Relaxed point defects in NaZr2Au3O6 (C2/m)

Each is one defect in a periodic cell, named by the atoms that it adds and removes. Nearby atoms may have rearranged, and its site needn't be the most stable one. Unless it was free, the lattice is the bulk crystal's, which may come from another functional.

O in place of one Na atom (Au15Na4O31Zr10, charge -3), loosely relaxed in r2SCAN:
60
Lattice="7.7091 0 -6.1755 0 9.9936 0 6.7364 4.9968 6.1649" pbc="T T T"
Zr 7.719 6.595 -6.109
Zr 7.773 3.097 -5.962
O 8.561 1.426 -5.174
O 6.964 4.935 -5.088
O 6.534 8.029 -5.084
O 6.171 2.11 -4.931
Au 9.722 3.387 -3.161
Au 6.741 4.951 -3.089
Au 9.618 6.748 -3.114
Au 6.679 8.17 -3.082
Au 6.535 1.84 -2.989
Au 9.901 9.87 -2.994
O 3.991 3.068 -1.097
O 9.715 3.098 -1.117
O 6.525 4.903 -1.085
O 12.182 4.98 -1.149
O 3.996 6.791 -1.142
O 9.64 6.845 -1.082
O 12.713 8.005 -1.095
O 6.802 8.187 -1.062
O 3.468 10.018 -1.116
O 12.628 11.809 -1.065
O 9.381 9.983 -1.046
O 6.819 11.729 -0.995
Na 2.812 4.932 -0.549
Na 8.656 4.945 -0.056
Zr 5.791 6.585 -0.074
Zr 11.506 6.657 -0.092
Zr 2.888 8.295 -0.102
Zr 11.587 13.324 -0.076
Zr 5.688 3.251 -0.016
Zr 8.615 8.339 0.01
Na 11.612 9.924 -0.038
Zr 8.655 11.657 -0.005
Na 5.662 9.967 0.056
Zr 2.652 1.61 0.212
O 7.602 6.744 0.944
O 7.603 3.148 1.02
O 2.054 3.589 0.996
O 5.082 4.961 1.027
O 10.787 4.963 1.013
O 1.843 6.824 1.033
O 4.756 7.987 1.008
O 10.402 8.175 1.003
O 10.491 11.805 0.985
O 7.866 9.994 1.057
O 4.659 11.831 1.074
O 2.715 9.737 1.258
Au 4.788 4.956 3.029
Au 10.481 4.997 3.034
Au 7.806 6.954 2.951
Au 10.553 8.2 3.045
Au 10.604 11.754 3.001
Au 4.89 8.048 3.052
Au 7.553 9.994 3.085
Au 4.804 11.765 3.09
Au 7.698 13.141 3.051
O 8.029 7.234 4.898
O 7.305 9.984 5.093
O 7.824 13.003 5.066

O in place of one Na atom (Au15Na4O31Zr10, charge -2, atomic moments summing to 0.9 μB), loosely relaxed in r2SCAN:
60
Lattice="7.7091 0 -6.1755 0 9.9936 0 6.7364 4.9968 6.1649" pbc="T T T"
Zr 7.724 6.694 -6.148
O 7.043 4.972 -5.156
O 6.574 2.174 -4.984
O 6.536 7.828 -4.952
Au 9.611 3.108 -3.078
Au 3.874 3.204 -3.051
Au 6.802 4.989 -3.145
Au 3.884 6.78 -3.075
Au 9.619 6.895 -3.063
Au 6.724 1.901 -3.007
Au 6.713 8.107 -2.98
Au 9.727 9.982 -2.995
O 11.445 5.017 -1.483
O 9.758 3.018 -1.057
O 6.56 5 -1.13
O 3.959 6.829 -1.051
O 12.641 8.074 -1.123
O 3.636 10.01 -1.061
O 12.679 11.892 -1.097
O 3.942 3.149 -1.021
O 9.747 6.97 -1.039
O 6.908 8.228 -0.976
O 9.424 9.988 -0.981
O 6.899 11.772 -0.996
Na 8.727 4.996 -0.228
O 13.049 4.984 -0.188
Zr 5.813 3.318 -0.099
Zr 5.818 6.678 -0.088
Na 2.889 5 0.011
Zr 11.656 6.552 0.02
Zr 2.878 8.348 -0.019
Na 11.613 9.985 0.027
Zr 11.66 13.417 -0.026
Zr 2.88 1.641 0.077
Zr 8.738 8.318 0.129
Na 5.807 9.993 0.052
Zr 8.733 11.671 0.115
O 7.606 3.22 1.021
O 5.107 4.998 0.957
O 10.647 4.984 1.041
O 7.6 6.771 1.032
O 4.748 8.117 1.007
O 4.767 11.868 1.033
O 1.798 3.119 1.065
O 1.829 6.889 1.078
O 10.556 8.126 1.094
O 7.943 10.001 1.127
O 10.561 11.858 1.071
O 2.342 9.961 1.173
Au 4.464 5.003 2.852
Au 4.848 8.146 3.031
Au 7.743 13.204 3.048
Au 10.523 5.002 3.069
Au 7.767 6.764 3.052
Au 7.733 9.997 3.131
Au 4.873 11.832 3.058
O 7.931 6.883 5.064
O 7.51 10 5.134
O 7.898 13.043 5.053
Zr 6.742 8.275 6.075

O in place of one Zr atom (Au15Na5O31Zr9, charge -2), loosely relaxed in r2SCAN:
60
Lattice="7.7091 0 -6.1755 0 9.9936 0 6.7364 4.9968 6.1649" pbc="T T T"
O 6.628 1.874 -5.3
O 6.687 8.359 -5.176
O 6.81 5.461 -4.921
Au 6.791 2.072 -3.233
Au 3.845 3.165 -3.081
Au 9.71 3.239 -3.056
Au 9.632 6.772 -3.117
Au 6.742 8.309 -3.145
Au 9.686 9.986 -3.082
Au 6.682 5.166 -2.985
Au 3.899 9.949 -2.994
O 6.839 1.934 -1.178
O 4.02 3.139 -1.062
O 12.168 4.981 -1.067
O 3.925 6.812 -1.062
O 9.679 6.825 -1.081
O 6.822 8.165 -1.105
O 9.477 9.977 -1.067
O 12.538 11.847 -1.05
O 9.744 3.25 -1.016
O 6.549 4.946 -0.976
O 3.767 9.902 -0.985
O 12.589 8.148 -0.924
Zr 8.661 11.703 -0.193
Na 2.752 4.911 -0.059
Zr 5.732 6.637 -0.079
O 13.761 7.987 -0.055
Zr 2.787 1.704 0.001
Zr 11.356 6.546 0.006
Zr 2.862 8.338 0.024
Zr 8.596 8.368 -0.009
Na 5.761 9.973 0.048
Zr 5.74 3.291 0.099
Na 8.604 4.966 0.081
Zr 11.605 13.264 0.106
Na 11.611 9.959 0.192
O 1.829 6.818 1.05
O 7.548 6.875 0.981
O 10.411 8.111 1.047
O 7.908 10.038 0.958
O 10.413 11.834 1.041
O 7.618 13.057 1.043
O 2.06 3.11 1.149
O 5.017 4.999 1.071
O 10.748 4.995 1.127
O 4.728 8.05 1.119
O 2.151 9.965 1.091
O 4.778 11.767 1.059
Au 7.772 6.661 2.98
Au 7.704 10.045 2.994
Au 4.729 4.983 3.086
Au 4.814 11.77 3.09
Au 10.554 11.776 3.071
Au 7.71 13.173 3.081
Au 4.987 8.08 3.159
O 8.087 6.492 4.9
O 7.498 10.172 4.953
O 7.85 13.202 5.106
Na 6.739 5.065 5.964
Zr 6.749 11.548 6.102

O in place of one Zr atom (Au15Na5O31Zr9, charge -4), loosely relaxed in r2SCAN:
60
Lattice="7.7091 0 -6.1755 0 9.9936 0 6.7364 4.9968 6.1649" pbc="T T T"
Na 7.68 0.139 -6.122
O 6.609 8.292 -5.156
O 6.783 5.314 -4.97
O 6.413 1.604 -4.936
Au 9.599 6.754 -3.088
Au 6.707 8.285 -3.143
Au 9.662 10.052 -3.084
Au 6.701 1.729 -2.992
Au 6.64 5.083 -3.021
Au 9.782 3.281 -2.924
O 12.304 8.123 -1.187
O 4.013 3.142 -1.076
O 12.236 5.004 -1.084
O 9.657 6.736 -1.06
O 3.88 6.821 -1.076
O 6.791 8.17 -1.125
O 3.738 9.939 -1.061
O 9.389 10.045 -1.075
O 12.554 11.906 -1.087
O 6.492 4.918 -1.005
O 6.861 11.883 -0.971
O 9.628 3.148 -0.934
Na 2.696 4.975 -0.272
Zr 8.677 8.285 -0.16
Zr 2.749 1.708 -0.107
Zr 5.731 6.654 -0.105
Na 8.618 4.987 0.032
Zr 11.652 6.74 0.021
Zr 2.832 8.378 -0.028
Na 5.761 9.964 -0.018
Na 11.651 9.959 -0.047
Zr 14.398 11.584 0.019
Zr 11.546 13.374 0.035
Zr 5.715 3.294 0.146
Zr 8.635 11.639 0.108
O 1.353 3.1 0.402
O 7.533 6.888 0.928
O 10.691 4.97 1.036
O 4.717 8.111 0.987
O 10.389 8.175 1.033
O 7.875 9.894 0.972
O 4.746 11.717 1.024
O 10.502 11.786 1.047
O 7.581 3.158 1.131
O 5.038 5.045 1.068
O 1.825 6.863 1.062
O 2.194 10.035 1.085
O 2.5 3.409 1.318
Au 7.748 6.559 2.913
Au 4.699 8.192 3.017
Au 7.661 10.092 2.969
Au 4.788 5.028 3.083
Au 10.557 8.196 3.062
Au 10.568 11.75 3.066
Au 4.809 11.778 3.058
Au 10.592 14.941 3.07
Au 7.66 13.29 3.163
O 8.027 6.253 4.824
O 7.447 10.383 4.893
O 7.77 13.269 5.183

O in place of one Zr atom (Au15Na5O31Zr9, charge -6), relaxed in r2SCAN:
60
Lattice="7.7091 0 -6.1755 0 9.9936 0 6.7364 4.9968 6.1649" pbc="T T T"
Na 7.766 0.284 -6.098
O 6.871 2.486 -5.405
O 6.92 5.266 -5.058
O 6.792 7.997 -5.061
O 5.965 0.268 -4.706
Au 9.582 6.79 -3.192
Au 3.908 3.274 -3.069
Au 6.679 5.062 -3.112
Au 3.899 6.784 -3.112
Au 6.831 8.123 -3.05
Au 9.675 10.03 -3.12
Au 6.517 1.154 -2.969
Au 9.866 3.28 -3.018
O 11.966 8.215 -1.29
O 9.461 6.88 -1.19
O 6.956 1.981 -1.124
O 4.063 3.173 -1.056
O 6.472 5.007 -1.076
O 3.967 6.804 -1.079
O 9.444 10.056 -1.11
O 12.627 12.026 -1.059
O 9.868 3.237 -1.004
O 12.316 5.098 -1.037
O 6.827 8.196 -1.017
O 3.772 9.996 -1.043
Na 8.635 5.028 -0.304
Zr 2.864 8.378 -0.151
Zr 8.769 8.314 -0.062
Na 11.694 10.062 -0.069
Zr 8.803 11.754 -0.081
Zr 2.85 1.755 0.04
Zr 5.821 3.326 0.041
Na 2.833 4.979 -0.042
Zr 5.79 6.705 -0.002
Na 5.839 10.027 -0.038
Zr 11.956 6.9 0.239
Zr 11.723 13.664 0.35
O 4.734 8.193 0.942
O 7.957 10.069 0.92
O 7.674 3.195 1.011
O 10.304 5.002 1.043
O 1.896 6.873 0.952
O 7.587 6.896 1.017
O 2.206 9.983 1.049
O 4.871 11.793 1.037
O 10.569 11.893 1.038
O 5.101 5.022 1.089
O 10.482 8.28 1.087
O 2.271 3.205 1.187
Au 7.834 10.105 2.938
Au 7.781 6.744 3.025
Au 4.576 8.232 2.97
Au 10.359 4.989 3.07
Au 4.821 5.069 3.126
Au 4.908 11.88 3.094
Au 7.715 13.314 3.056
O 7.698 10.243 4.892
O 8.12 6.635 4.959
O 7.784 13.319 5.087
Zr 6.737 11.521 6.053

O in place of one Zr atom (Au15Na5O31Zr9, charge -5, atomic moments summing to 0.9 μB), loosely relaxed in r2SCAN:
60
Lattice="7.7091 0 -6.1755 0 9.9936 0 6.7364 4.9968 6.1649" pbc="T T T"
O 6.699 8.176 -5.198
O 6.747 0.994 -5.114
O 7.027 5.308 -4.996
O 5.49 2.764 -3.999
Au 7.037 1.373 -3.17
Au 6.733 8.251 -3.159
Au 3.928 6.766 -3.057
Au 9.685 6.799 -3.105
Au 3.848 9.96 -3.077
Au 9.702 10.045 -3.14
Au 9.742 3.248 -3.036
Au 6.832 5.16 -3.032
O 3.971 3.241 -1.094
O 12.227 5.011 -1.108
O 9.783 6.765 -1.077
O 6.734 8.137 -1.113
O 3.764 9.973 -1.053
O 9.508 10.107 -1.125
O 6.98 11.898 -1.131
O 12.611 11.879 -1.12
O 9.766 3.14 -1.011
O 6.557 5.057 -1.024
O 4.027 6.818 -1.024
O 12.4 8.094 -1.02
Zr 8.712 8.323 -0.371
Zr 5.796 3.31 -0.159
Na 8.72 5.018 -0.088
Zr 2.914 8.368 -0.057
Zr 2.799 1.778 0.004
Na 2.804 4.983 -0.018
Na 5.796 9.996 -0.022
Zr 11.649 13.435 0.039
Zr 5.792 6.668 0.137
Na 11.719 9.96 0.143
Zr 8.726 11.674 0.066
Zr 11.768 6.826 0.354
O 7.665 6.907 0.91
O 7.894 9.952 0.869
O 7.605 3.197 1.001
O 5.067 4.94 1.047
O 1.866 6.902 1.031
O 10.18 8.293 0.989
O 2.223 9.992 1.029
O 4.835 11.849 0.963
O 10.705 4.997 1.062
O 4.723 8.164 1.105
O 10.545 11.852 1.077
O 2.109 3.181 1.16
Au 7.821 6.758 2.922
Au 7.776 10.081 2.904
Au 10.27 8.486 3.046
Au 4.863 11.808 3.013
Au 7.755 13.235 3.02
Au 4.753 5.01 3.062
Au 4.754 8.158 3.173
O 8.109 6.671 4.869
O 7.637 10.251 4.87
O 7.905 13.205 5.039
Na 6.777 5.064 5.583
Zr 6.769 11.544 6.059

O in place of one Au atom (Au14Na5O31Zr10, charge +1, atomic moments summing to 1.8 μB), loosely relaxed in r2SCAN:
60
Lattice="7.7091 0 -6.1755 0 9.9936 0 6.7364 4.9968 6.1649" pbc="T T T"
Zr 7.73 6.702 -6.094
Na 7.734 9.977 -6.049
O 7.02 4.969 -5.123
O 6.629 8.129 -5.063
O 6.527 2.114 -4.95
O 6.347 2.506 -3.652
Au 9.653 3.223 -3.101
Au 6.748 4.995 -3.111
Au 3.864 6.801 -3.086
Au 9.653 6.78 -3.124
Au 9.714 9.929 -3.07
Au 6.745 8.026 -3.045
O 3.922 3.066 -1.064
O 9.759 3.175 -1.078
O 6.486 4.99 -1.096
O 4.012 6.793 -1.056
O 9.675 6.802 -1.091
O 12.652 8.095 -1.066
O 9.435 9.947 -1.063
O 3.61 10.038 -1.084
O 12.394 4.99 -1.023
O 6.862 8.042 -1.033
O 6.865 11.835 -1.042
O 12.653 11.831 -1.026
Zr 11.457 6.628 -0.156
Zr 5.817 3.253 -0.093
Zr 2.915 8.312 -0.148
Na 5.774 9.983 -0.096
Zr 8.613 11.674 -0.103
Na 2.946 4.984 0.043
Na 8.643 4.975 0.045
Zr 8.638 8.34 0.026
Zr 11.548 13.29 0.004
Zr 2.898 1.638 0.142
Zr 5.776 6.61 0.123
Na 11.552 9.978 0.077
O 1.875 6.862 1.031
O 10.466 8.062 1.048
O 4.689 8.153 1.037
O 7.934 9.997 1.039
O 7.61 3.146 1.061
O 1.766 3.177 1.054
O 5.075 4.923 1.093
O 10.867 5.026 1.05
O 7.612 6.837 1.119
O 2.193 9.914 1.084
O 4.729 11.829 1.085
O 10.462 11.876 1.058
Au 4.896 4.971 3.119
Au 10.572 4.998 3.058
Au 7.713 6.77 3.146
Au 10.539 8.072 3.075
Au 4.824 8.163 3.067
Au 7.737 10.033 3.053
Au 4.834 11.782 3.118
Au 7.704 13.216 3.08
O 7.535 10.079 5.079
O 7.772 13.159 5.116
O 7.795 6.77 5.182
Zr 6.814 8.42 5.978

O in place of one Au atom (Au14Na5O31Zr10, charge -1), loosely relaxed in r2SCAN:
60
Lattice="7.7091 0 -6.1755 0 9.9936 0 6.7364 4.9968 6.1649" pbc="T T T"
Zr 7.714 3.371 -6.002
Zr 7.698 6.629 -5.991
O 6.614 8.159 -5.051
O 6.628 1.839 -5.044
O 7.71 5.004 -4.555
Au 3.845 6.769 -3.08
Au 9.538 9.988 -3.1
Au 6.739 1.769 -3.024
Au 9.684 3.136 -3.024
Au 9.696 6.855 -3.046
Au 6.714 8.218 -3.028
O 3.939 3.162 -1.065
O 3.955 6.792 -1.053
O 12.674 8.067 -1.061
O 3.638 10.004 -1.067
O 9.266 10.012 -1.072
O 12.673 11.916 -1.068
O 9.718 3.116 -0.998
O 6.516 5.011 -1.006
O 12.269 5.01 -1.036
O 9.741 6.877 -1.018
O 6.831 8.154 -1.009
O 6.855 11.807 -1.005
Na 11.473 10.001 -0.512
Zr 5.788 3.39 -0.097
Zr 2.898 8.312 -0.06
Zr 2.904 1.664 0.03
Na 8.653 5.001 -0.04
Zr 5.792 6.595 -0.004
Zr 11.565 6.691 0.04
Zr 8.64 8.327 0.043
Zr 11.559 13.318 -0.002
Na 2.878 4.993 0.077
Na 5.767 9.983 0.09
Zr 8.64 11.659 0.123
O 13.157 9.982 0.883
O 10.485 8.194 1.044
O 4.705 11.857 1.05
O 1.882 3.105 1.126
O 7.563 3.163 1.091
O 5.003 4.972 1.1
O 10.809 4.998 1.064
O 7.589 6.846 1.101
O 1.879 6.914 1.104
O 4.675 8.12 1.056
O 2.154 9.976 1.059
O 7.927 9.975 1.146
O 10.501 11.821 1.06
Au 4.778 4.991 3.115
Au 10.583 5.002 3.079
Au 7.689 6.824 3.148
Au 4.845 8.124 3.086
Au 10.567 8.219 3.074
Au 4.855 11.84 3.076
Au 7.656 13.177 3.129
Au 7.68 9.983 3.172
O 7.784 6.913 5.183
O 7.452 10.001 5.201
O 7.756 13.08 5.167
Na 6.735 5.002 6.153

O in place of one Au atom (Au14Na5O31Zr10, charge -3), loosely relaxed in r2SCAN:
60
Lattice="7.7091 0 -6.1755 0 9.9936 0 6.7364 4.9968 6.1649" pbc="T T T"
Zr 7.652 3.241 -5.61
O 6.708 5.229 -5.17
O 6.67 8.155 -5.136
O 7.638 3.282 -3.755
Au 9.925 3.126 -3.066
Au 6.477 5.234 -3.091
Au 9.558 6.767 -3.111
Au 6.735 8.198 -3.091
Au 9.636 9.977 -3.081
Au 3.866 6.748 -3.032
O 4.022 3.129 -1.138
O 12.162 4.877 -1.126
O 9.62 6.821 -1.091
O 3.638 9.874 -1.071
O 9.354 9.95 -1.064
O 12.579 11.905 -1.118
O 9.763 3.063 -1.008
O 6.512 5.005 -1.036
O 3.928 6.833 -0.983
O 6.826 8.132 -1.03
O 12.592 8.237 -0.968
O 6.86 11.783 -0.963
Zr 2.881 1.663 -0.13
Zr 5.827 3.251 -0.075
Na 8.665 4.97 -0.072
Zr 11.613 6.634 -0.113
Na 11.495 10.009 -0.11
Na 2.891 4.952 -0.045
Zr 5.761 6.619 0.026
Zr 8.651 8.291 0.024
Na 5.774 9.96 -0.006
Zr 8.61 11.635 -0.011
Zr 2.868 8.306 0.121
Zr 11.536 13.293 0.125
O 13.27 6.521 0.861
O 2.12 3.124 1.027
O 5.032 4.953 1.047
O 10.73 4.982 1.044
O 1.756 6.793 1.039
O 10.477 8.094 1.006
O 4.741 11.794 0.984
O 7.634 3.201 1.061
O 7.558 6.836 1.112
O 4.712 8.111 1.132
O 2.193 10.015 1.08
O 7.948 9.952 1.138
O 10.466 11.776 1.103
Au 4.713 4.943 3.044
Au 10.6 8.158 3.018
Au 4.851 11.793 3.02
Au 7.734 13.229 3.087
Au 10.546 14.917 3.065
Au 7.662 6.797 3.168
Au 4.815 8.205 3.181
Au 7.684 9.927 3.186
O 7.856 13.159 5.111
O 7.768 6.806 5.199
O 7.477 9.886 5.225
Na 6.716 4.94 6.044
Zr 6.693 11.584 6.03

O in place of one Au atom (Au14Na5O31Zr10, charge -2, atomic moments summing to 0.9 μB), loosely relaxed in r2SCAN:
60
Lattice="7.7091 0 -6.1755 0 9.9936 0 6.7364 4.9968 6.1649" pbc="T T T"
Na 7.686 9.968 -6.144
Zr 7.692 3.304 -5.658
O 6.647 5.171 -5.225
O 6.568 1.698 -5.141
O 6.658 8.107 -5.107
O 7.902 3.684 -3.671
Au 6.359 5.169 -3.163
Au 9.933 3.017 -3.103
Au 9.594 6.789 -3.113
Au 6.728 8.122 -3.068
Au 9.625 9.954 -3.114
Au 3.873 6.736 -3.015
O 3.993 3.138 -1.139
O 12.236 4.927 -1.051
O 6.411 5.01 -1.075
O 9.699 6.835 -1.09
O 3.627 9.843 -1.088
O 9.324 9.948 -1.094
O 12.586 11.936 -1.143
O 9.798 3.021 -1.04
O 3.941 6.812 -0.967
O 6.811 8.068 -1.023
O 12.655 8.189 -0.982
O 6.863 11.799 -0.977
Zr 2.878 1.623 -0.221
Na 8.667 4.96 -0.166
Na 11.481 10.005 -0.228
Zr 5.815 3.245 -0.073
Na 2.884 4.93 -0.01
Zr 11.642 6.669 -0.025
Zr 8.654 8.279 -0.013
Na 5.767 9.944 -0.04
Zr 8.604 11.627 0.001
Zr 5.756 6.597 0.127
Zr 2.853 8.277 0.111
Zr 11.534 13.296 0.131
O 2.08 3.041 1.021
O 7.635 3.214 1.05
O 10.728 4.985 1.044
O 1.727 6.783 1.039
O 10.472 8.137 1.007
O 2.191 10.005 1.05
O 4.701 11.779 0.958
O 5.027 4.919 1.099
O 7.595 6.81 1.114
O 4.694 8.117 1.135
O 7.941 9.938 1.122
O 10.456 11.788 1.117
Au 10.576 8.196 3.018
Au 4.838 11.795 2.993
Au 4.761 4.951 3.11
Au 7.723 13.234 3.081
Au 10.517 14.904 3.056
Au 7.669 6.787 3.174
Au 4.842 8.193 3.172
Au 7.672 9.924 3.174
O 7.824 13.153 5.11
O 7.717 6.83 5.216
O 7.468 9.874 5.227
Zr 6.68 11.595 6.015

Na in place of one O atom (Au15Na6O29Zr10, charge +1), relaxed in r2SCAN:
60
Lattice="7.7091 0 -6.1755 0 9.9936 0 6.7364 4.9968 6.1649" pbc="T T T"
Na 7.709 9.951 -6.042
O 6.666 1.839 -5.058
O 7.001 4.942 -5.091
O 6.632 8.122 -5.071
Au 6.759 4.959 -3.079
Au 3.96 6.889 -3.1
Au 6.766 8.185 -3.05
Au 6.768 1.758 -3.024
Au 3.996 2.926 -2.987
Au 9.557 3.026 -3.048
Au 9.576 6.912 -3.005
Au 3.878 9.931 -3.035
Au 9.654 9.947 -3.034
Na 2.878 4.903 -1.4
O 6.523 4.98 -1.055
O 4.003 6.822 -1.054
O 12.664 11.834 -1.058
O 9.733 3.092 -1.044
O 12.385 4.991 -0.996
O 9.781 6.831 -0.989
O 6.914 8.122 -1.017
O 12.593 8.071 -1.035
O 3.625 9.988 -0.995
O 9.449 9.963 -1.008
O 6.865 11.817 -0.985
O 4.055 2.975 -0.899
Na 5.799 9.941 -0.075
Zr 11.613 13.252 -0.105
Zr 5.888 3.359 0.038
Na 8.728 4.972 0.029
Zr 5.83 6.676 0.029
Zr 2.883 8.275 -0.001
Zr 14.402 8.302 -0.047
Na 11.585 9.966 -0.031
Zr 14.379 11.642 0.001
Zr 2.828 1.594 0.119
Zr 11.574 6.592 0.119
Zr 8.72 8.301 0.068
Zr 8.709 11.618 0.067
O 1.747 3.112 1.089
O 7.678 3.163 1.078
O 10.852 4.915 1.099
O 7.635 6.812 1.094
O 1.788 6.876 1.124
O 4.706 8.091 1.072
O 2.131 9.911 1.112
O 7.883 9.96 1.052
O 10.533 11.825 1.056
O 5.21 5.018 1.158
O 10.512 8.093 1.161
Na 2.967 4.979 1.466
Au 4.771 11.852 2.221
Au 7.434 9.985 3.016
Au 7.749 6.746 3.124
Au 4.793 8.134 3.107
Au 7.711 13.154 3.104
Au 5.122 4.975 3.21
O 7.371 9.964 5.053
O 7.821 13.076 5.122
O 7.838 6.789 5.161

Na in place of one O atom (Au15Na6O29Zr10, charge +3), loosely relaxed in r2SCAN:
60
Lattice="7.7091 0 -6.1755 0 9.9936 0 6.7364 4.9968 6.1649" pbc="T T T"
Zr 7.711 6.677 -6.082
O 6.676 1.875 -5.066
O 7.017 4.978 -5.09
O 6.652 8.19 -5.074
Na 8.115 9.994 -4.239
Au 9.654 3.005 -3.117
Au 6.777 5.008 -3.064
Au 9.674 6.974 -3.104
Au 6.628 1.952 -3.02
Au 6.594 8.069 -3.027
Au 3.782 9.983 -2.977
Au 10.722 10.045 -2.812
O 9.316 10.024 -1.191
O 9.783 3.073 -1.096
O 4.029 3.368 -1.128
O 12.088 5.026 -1.092
O 4.073 6.582 -1.104
O 9.822 6.886 -1.093
O 12.694 8.027 -1.101
O 12.724 11.944 -1.096
O 6.57 5.032 -1.036
O 6.751 8.125 -1.01
O 6.8 11.821 -1.012
O 3.493 9.996 -0.9
Zr 3.004 8.069 -0.379
Zr 3.018 1.904 -0.282
Zr 8.669 8.354 -0.171
Na 8.751 4.994 -0.148
Zr 5.888 3.383 0.01
Zr 8.675 11.614 -0.018
Zr 11.538 13.332 0.022
Na 11.596 9.996 0.085
Na 2.888 4.988 0.234
Zr 5.88 6.618 0.171
Zr 11.548 6.664 0.152
Na 5.753 9.988 0.174
O 1.84 2.967 1.033
O 7.679 3.187 1.013
O 7.735 6.825 1.01
O 1.862 7.064 1.048
O 4.606 8.082 1.007
O 10.46 8.212 1.006
O 10.499 11.804 1.026
O 4.657 11.929 1.003
O 5.035 4.958 1.117
O 7.981 9.953 1.061
O 10.835 4.977 1.166
Au 7.826 6.872 3.015
Au 4.845 8.069 3.039
Au 10.604 8.334 3.013
Au 10.639 11.639 3.036
Au 4.915 11.943 3.025
Au 7.793 13.102 3.016
Au 4.581 4.998 3.069
Au 7.783 9.984 3.101
Na 6.634 4.995 4.946
O 7.846 6.865 5.047
O 7.808 13.083 5.043
O 7.524 10.024 5.144
Zr 6.746 8.329 6.113

Na in place of one O atom (Au15Na6O29Zr10, charge -1), loosely relaxed in r2SCAN:
60
Lattice="7.7091 0 -6.1755 0 9.9936 0 6.7364 4.9968 6.1649" pbc="T T T"
Na 7.777 10 -6.082
O 6.576 2.006 -5.235
O 7.033 4.948 -5.203
O 6.524 8.044 -5.212
Au 9.618 3.019 -3.263
Au 8.755 9.997 -3.299
Au 6.73 1.869 -3.175
Au 6.93 4.972 -3.168
Au 9.648 7.004 -3.239
Au 6.673 8.132 -3.162
Au 3.773 10.021 -2.452
Na 11.302 9.953 -2.108
O 12.63 8.124 -1.308
O 12.677 11.828 -1.252
O 9.74 3.057 -1.226
O 6.674 4.994 -1.163
O 12.465 5.018 -1.183
O 9.782 6.927 -1.202
O 4.005 3.29 -1.114
O 4.011 6.646 -1.145
O 6.913 8.132 -1.119
O 6.923 11.843 -1.109
O 9.784 10.01 -0.618
Zr 2.902 8.242 -0.322
Zr 2.902 1.751 -0.189
Zr 11.546 13.377 -0.232
Zr 5.874 3.338 -0.143
Zr 5.869 6.642 -0.13
Zr 11.551 6.61 -0.101
Zr 8.724 8.37 -0.093
Na 5.782 9.987 -0.127
Na 8.737 4.994 -0.02
Zr 8.721 11.628 -0.029
Na 2.934 4.996 0.082
O 2.574 9.964 0.557
O 10.858 4.98 0.827
O 4.725 8.1 0.817
O 1.816 3.137 0.868
O 1.857 6.886 0.887
Na 11.48 10.011 0.948
O 4.748 11.878 0.868
O 7.652 3.186 0.988
O 5.161 4.987 0.967
O 7.665 6.825 0.964
O 7.777 9.988 0.953
O 10.465 12.094 1.048
O 10.445 7.947 1.069
Au 4.942 8.004 2.822
Au 4.967 11.955 2.88
Au 4.981 4.994 2.983
Au 7.745 6.711 2.979
Au 7.615 10.002 2.967
Au 10.583 11.94 3.044
Au 7.713 13.256 3.006
Au 10.571 8.046 3.067
O 7.763 6.781 5.011
O 7.472 10.034 4.989
O 7.711 13.163 5.033
Zr 6.702 8.324 5.91
Zr 6.706 11.659 6.125

Na in place of one O atom (Au15Na6O29Zr10, charge -3), loosely relaxed in r2SCAN:
60
Lattice="7.7091 0 -6.1755 0 9.9936 0 6.7364 4.9968 6.1649" pbc="T T T"
Zr 7.626 3.339 -6.05
O 6.64 8.324 -5.227
O 6.623 1.734 -5.086
O 6.968 5.043 -5.035
Au 9.687 3.095 -3.172
Au 6.819 8.251 -3.241
Au 6.802 1.915 -3.097
Au 6.767 5.006 -3.034
Au 9.432 6.701 -3.038
Au 11.039 10.428 -3.019
Au 3.837 3.45 -2.249
O 7.035 8.161 -1.258
O 3.21 9.842 -1.349
O 12.246 5.12 -1.187
Na 5.584 10.095 -1.191
O 6.96 2.019 -1.09
O 9.71 3.188 -1.118
O 6.553 4.983 -1.041
O 3.746 6.747 -1.041
O 9.626 6.813 -1.009
O 9.358 10.021 -0.991
O 12.546 11.761 -0.874
O 12.61 8.257 -0.832
Zr 2.71 1.558 -0.306
Zr 5.719 6.822 -0.325
Zr 11.565 13.381 -0.172
Zr 14.373 11.679 -0.054
Na 8.623 5.036 0.011
Zr 11.498 6.786 -0.012
Zr 8.708 11.655 -0.049
Na 2.807 5.032 0.143
Zr 8.696 8.397 0.066
O 4.653 1.731 0.21
Zr 5.777 3.383 0.154
Zr 2.862 8.363 0.2
Na 11.516 10.029 0.168
O 4.896 8.548 0.346
O 1.979 10.071 0.827
O 10.801 5.007 0.943
O 5.001 5.203 0.931
O 1.876 3.054 0.961
O 7.4 6.971 0.974
O 7.613 3.203 1.057
O 1.702 6.833 1.103
O 10.434 8.135 1.069
O 10.476 11.986 1.055
O 7.957 10.076 1.179
Na 5.669 10.133 1.651
Au 10.314 4.933 2.87
Au 4.171 7.959 2.95
Au 4.897 12.611 2.911
Au 4.769 5.292 2.956
Au 7.441 6.945 2.984
Au 10.519 11.814 3.095
Au 7.689 13.162 3.097
Au 7.945 9.99 3.231
O 7.55 6.938 4.994
O 7.803 13.069 5.116
O 7.479 9.974 5.204
Na 6.673 5.023 5.991
